Relaxed surfaces of PaSnGe (Cmcm)

Miller indices refer to the conventional cell with roughly a = 4.2 Å, b = 16.5 Å, c = 4.1 Å. A slab's termination, or an adsorbate's site, needn't be the most stable one. Unless it was free, the lattice is the bulk crystal's, which may come from another functional.

A (021) slab (8 Ge, 8 Pa and 8 Sn atoms), relaxed in RPBE:
24
Lattice="4.278 0 0 0 18.3218 0 0 0 21.9356" pbc="T T F"
Sn 0 0.254 8.002
Sn 2.139 9.415 8.002
Ge 0 4.408 8.087
Ge 2.139 13.569 8.087
Pa 2.139 6.229 9.034
Pa 0 15.39 9.034
Pa 2.139 2.604 9.27
Pa 0 11.765 9.27
Sn 0 8.565 9.885
Sn 2.139 17.726 9.885
Ge 0 4.842 10.646
Ge 2.139 14.003 10.646
Ge 0 2.203 11.29
Ge 2.139 11.364 11.29
Sn 2.139 7.641 12.051
Sn 0 16.801 12.051
Pa 2.139 4.441 12.666
Pa 0 13.602 12.666
Pa 2.139 0.816 12.902
Pa 0 9.977 12.902
Ge 0 2.637 13.848
Ge 2.139 11.798 13.848
Sn 0 6.791 13.933
Sn 2.139 15.952 13.933

A (021) slab with H added as an adsorbate (16 Ge, 1 H, 16 Pa and 16 Sn atoms), relaxed in RPBE with the first 24 atoms held:
49
Lattice="8.5559 0 0 0 18.3218 0 0 0 21.9356" pbc="T T F"
Sn 0 0.254 6.752
Sn 4.278 0.254 6.752
Ge 0 4.408 6.837
Ge 4.278 4.408 6.837
Sn 2.139 9.415 6.752
Sn 6.417 9.415 6.752
Ge 2.139 13.569 6.837
Ge 6.417 13.569 6.837
Pa 2.139 6.229 7.784
Pa 6.417 6.229 7.784
Pa 0 15.39 7.784
Pa 4.278 15.39 7.784
Pa 2.139 2.604 8.02
Pa 6.417 2.604 8.02
Pa 0 11.765 8.02
Pa 4.278 11.765 8.02
Sn 0 8.565 8.635
Sn 4.278 8.565 8.635
Sn 2.139 17.726 8.635
Sn 6.417 17.726 8.635
Ge 0 4.842 9.396
Ge 4.278 4.842 9.396
Ge 2.139 14.003 9.396
Ge 6.417 14.003 9.396
Ge 0.001 2.201 10.042
Ge 4.278 2.201 10.042
Ge 6.417 11.349 10.043
Ge 2.139 11.361 10.039
Sn 2.139 7.621 10.797
Sn 6.417 7.622 10.798
Sn 4.293 16.789 10.776
Sn 8.544 16.788 10.776
Pa 2.139 4.438 11.421
Pa 6.418 4.429 11.42
Pa 4.323 13.575 11.422
Pa 8.511 13.575 11.422
Pa 2.14 0.806 11.649
Pa 0.008 9.955 11.649
Pa 4.27 9.954 11.649
Pa 6.419 0.806 11.655
Ge 0.007 2.623 12.6
Ge 4.274 2.623 12.599
Ge 2.139 11.795 12.59
Ge 6.417 11.765 12.608
Sn 2.141 15.779 12.582
Sn 4.279 6.776 12.682
Sn 8.555 6.776 12.683
Sn 6.419 15.943 12.691
H 2.147 17.476 13.372

A (021) slab with H added as an adsorbate (16 Ge, 1 H, 16 Pa and 16 Sn atoms), relaxed in RPBE with the first 24 atoms held:
49
Lattice="8.5559 0 0 0 18.3218 0 0 0 21.9356" pbc="T T F"
Sn 0 0.254 6.752
Sn 4.278 0.254 6.752
Ge 0 4.408 6.837
Ge 4.278 4.408 6.837
Sn 2.139 9.415 6.752
Sn 6.417 9.415 6.752
Ge 2.139 13.569 6.837
Ge 6.417 13.569 6.837
Pa 2.139 6.229 7.784
Pa 6.417 6.229 7.784
Pa 0 15.39 7.784
Pa 4.278 15.39 7.784
Pa 2.139 2.604 8.02
Pa 6.417 2.604 8.02
Pa 0 11.765 8.02
Pa 4.278 11.765 8.02
Sn 0 8.565 8.635
Sn 4.278 8.565 8.635
Sn 2.139 17.726 8.635
Sn 6.417 17.726 8.635
Ge 0 4.842 9.396
Ge 4.278 4.842 9.396
Ge 2.139 14.003 9.396
Ge 6.417 14.003 9.396
Ge 0 2.179 10.04
Ge 2.153 11.372 10.039
Ge 6.403 11.372 10.039
Ge 4.278 2.215 10.051
Sn 2.113 7.625 10.839
Sn 6.443 7.625 10.839
Sn 0 16.781 10.8
Sn 4.278 16.776 10.798
Pa 2.107 4.418 11.435
Pa 6.449 4.418 11.435
Pa 0 13.593 11.421
Pa 4.278 13.595 11.421
Pa 0 10.016 11.604
Pa 4.278 9.953 11.649
Pa 2.154 0.787 11.651
Pa 6.402 0.787 11.651
H 0 5.14 11.781
Ge 0 2.552 12.614
Ge 4.278 2.621 12.607
Ge 2.147 11.787 12.6
Ge 6.408 11.787 12.6
Sn 4.278 6.751 12.673
Sn 2.14 15.932 12.685
Sn 6.416 15.932 12.685
Sn 0 6.904 12.889

A (021) slab with H added as an adsorbate (16 Ge, 1 H, 16 Pa and 16 Sn atoms), relaxed in RPBE with the first 24 atoms held:
49
Lattice="8.5559 0 0 0 18.3218 0 0 0 21.9356" pbc="T T F"
Sn 0 0.254 6.752
Sn 4.278 0.254 6.752
Ge 0 4.408 6.837
Ge 4.278 4.408 6.837
Sn 2.139 9.415 6.752
Sn 6.417 9.415 6.752
Ge 2.139 13.569 6.837
Ge 6.417 13.569 6.837
Pa 2.139 6.229 7.784
Pa 6.417 6.229 7.784
Pa 0 15.39 7.784
Pa 4.278 15.39 7.784
Pa 2.139 2.604 8.02
Pa 6.417 2.604 8.02
Pa 0 11.765 8.02
Pa 4.278 11.765 8.02
Sn 0 8.565 8.635
Sn 4.278 8.565 8.635
Sn 2.139 17.726 8.635
Sn 6.417 17.726 8.635
Ge 0 4.842 9.396
Ge 4.278 4.842 9.396
Ge 2.139 14.003 9.396
Ge 6.417 14.003 9.396
Ge 4.282 2.197 10.042
Ge 8.552 2.197 10.042
Ge 2.139 11.372 10.036
Ge 6.417 11.352 10.061
Sn 2.139 7.535 10.759
Sn 6.416 7.653 10.823
Sn 0.006 16.786 10.796
Sn 4.273 16.786 10.796
Pa 2.139 4.404 11.417
Pa 6.417 4.431 11.419
Pa 4.308 13.598 11.428
Pa 8.525 13.598 11.428
Pa 2.139 0.804 11.653
Pa 6.417 0.792 11.651
Pa 0.128 9.935 11.701
Pa 4.149 9.935 11.701
H 2.139 9.525 12.465
Ge 4.287 2.614 12.602
Ge 8.548 2.614 12.602
Ge 6.417 11.716 12.596
Ge 2.138 12.018 12.583
Sn 0 6.74 12.67
Sn 4.277 6.74 12.67
Sn 2.139 15.963 12.7
Sn 6.417 15.953 12.687
